Relaxed structures: R-3m CdCl2(0001) on P-3m1 La2O3(0001)

1 cell of CdCl2(0001) on 1 of La2O3(0001), with [2-1-10] along [11-20]; the film is strained by +2.2% and +2.2% in the plane and −1.9% along its normal. The learned potential PET-MAD placed the film on the substrate, for up to three pairs of terminations. DFT then relaxed up to 6 Å on each side of the interface, with the rest of the substrate held and the rest of the film rigid, and the same atoms of each slab alone.

The interface (4 Cd, 8 Cl, 6 La and 9 O atoms), relaxed in r2SCAN+rVV10:
27
Lattice="3.9241 0 0 -1.9621 3.3984 0 0 0 53.76" pbc="T T F"
O -0.001 2.262 7.415
La 1.959 1.127 8.043
O 0.003 0.007 9.578
La -0.003 2.263 11.072
O 1.964 1.134 11.745
O 0 2.266 13.511
La 1.962 1.133 14.17
O 0 0 15.66
La 0 2.266 17.151
O 1.962 1.133 17.809
O 0 2.266 19.591
La 1.962 1.133 20.255
O 0 0.001 21.731
La 0 2.266 23.24
O 1.962 1.134 23.853
Cl 0.001 2.267 26.488
Cd 1.963 1.135 27.854
Cl 0.002 0.002 29.239
Cl 1.963 1.141 32.131
Cd 0.001 0.009 33.528
Cl 0.001 2.274 34.925
Cl 0.001 0.009 37.81
Cd 0.001 2.274 39.207
Cl 1.963 1.141 40.604
Cl 0 2.267 43.552
Cd 1.963 1.135 44.944
Cl 0.002 0.001 46.342

The strained slab of R-3m CdCl2(0001) alone (4 Cd and 8 Cl atoms), relaxed in r2SCAN+rVV10:
12
Lattice="3.9241 0 0 -1.9621 3.3984 0 0 0 33.6" pbc="T T F"
Cl 0.004 2.277 6.827
Cd 1.968 1.146 8.227
Cl 0.005 0.013 9.62
Cl 1.969 1.145 12.562
Cd 0.007 0.012 13.959
Cl 0.007 2.277 15.356
Cl 0.007 0.012 18.242
Cd 0.007 2.277 19.639
Cl 1.969 1.144 21.036
Cl 0.007 2.27 23.983
Cd 1.969 1.138 25.376
Cl 0.007 0.004 26.773
